Trigonal Zr2Ti3Ir from first principles

The starting structure is a guess, made by putting other elements into another crystal's structure, and relaxing or resizing it with learned potentials.

Structure relaxed by r2SCAN in our DFT code. Relaxed separately: PBEsol (our DFT code).

Computing times, on virtual CPUs of a shared AMD EPYC server
Method | k-points | One run
r2SCAN (our DFT code) | 9×9×9 | 47 s on 1 CPU
PBEsol (our DFT code) | 9×9×9 | 37 s on 1 CPU
rSCAN (VASP) | 9×9×9 | not given
MS-PBEl (VASP) | 9×9×9 | not given
HSE06 (our DFT code) | 7×7×7 | 55 s on 4 CPUs
PBEsol+DMFT (w2dynamics) | 10×10×10 | not given
One run is the wall time to compute the 6-atom cell from scratch, at fixed geometry with those k-points, plus any analysis of its bands, orbitals and charges, which differs between methods. DMFT's k-points and times are for primitive cells, which can have fewer atoms, and one run covers its bands and all the iterations of its loop.

The plasma energy is the unscreened one, from the bands' slopes on the Fermi surface, which was sampled on a fine grid of its own, and not on the k-mesh. It is not the plasmon's energy, which is shifted by transitions between bands. Among metals that have been measured, Drude fits to optical data mostly come within 10% of such values for simple and noble metals. They are up to about 40% lower for transition metals and their compounds, and lower still for strongly correlated ones. The mean over directions is a root mean square. Spin-orbit coupling can matter with Ir: in tests on metals with 5d elements, it lowered the plasma energy by 5% typically and 17% at most. The resistivity is only the part that phonons cause in a perfect, ordered crystal, by the Boltzmann equation with harmonic phonons and no thermal expansion. In tests, half of 74 compounds measured 1.1 to 2 times r2SCAN's value, or 1.2 to 2.1 times PBEsol's, in part from their defects. A quarter measured more, carbides often several times as much, and a few about a third less than was computed. Spin-orbit coupling is left out, and can matter with Ir: in tests with Ta, W, Re, Ir and Pt, leaving it out put the resistivity 4 to 36% low. With a mean free path under about 3 nm a real metal's resistivity begins to saturate. That is left out, and may be why PBEsol puts titanium's and vanadium's about 25% high. Vanadium's is 60% high in r2SCAN, which makes its coupling too strong. The mean over directions is the inverse of the mean conductivity, and is near a polycrystal's value.

The crystal is trigonal (R-3m). Its primitive cell in extended XYZ format, in Å:
6
Lattice="2.7966 1.6146 4.0575 -2.7966 1.6146 4.0575 0 -3.2293 4.0575" pbc="T T T"
Ti 0 -1.615 2.029
Ti 1.398 0.807 2.029
Ti -1.398 0.807 2.029
Zr 0 0 4.571
Zr 0 0 7.601
Ir 0 0 0

At 0 K, r2SCAN finds no imaginary vibration in a supercell of 48 atoms.

Formation energy (eV/atom): r2SCAN gives −0.487, PBEsol gives −0.461
Volume per atom (Å³): r2SCAN gives 18.32, PBEsol gives 17.76
Resistivity from phonons at 300 K (mean over directions), in μΩ cm: r2SCAN gives 57.8, PBEsol gives 46.1
Drude plasma energy (mean over directions), in eV: r2SCAN gives 2.96, PBEsol gives 3.07

It has no band gap in r2SCAN, and the states at the Fermi level are mainly Ti d and Zr d. It has none in HSE06 either. Dynamical mean-field theory (PBEsol+DMFT in w2dynamics; U = 3.7 eV and J = 0.57 eV on Ti d) describes the paramagnet at 600 K. Such results depend on U and J. The paramagnet is a Fermi liquid. It has a mass enhancement of 1.1 and no large unscreened d moment.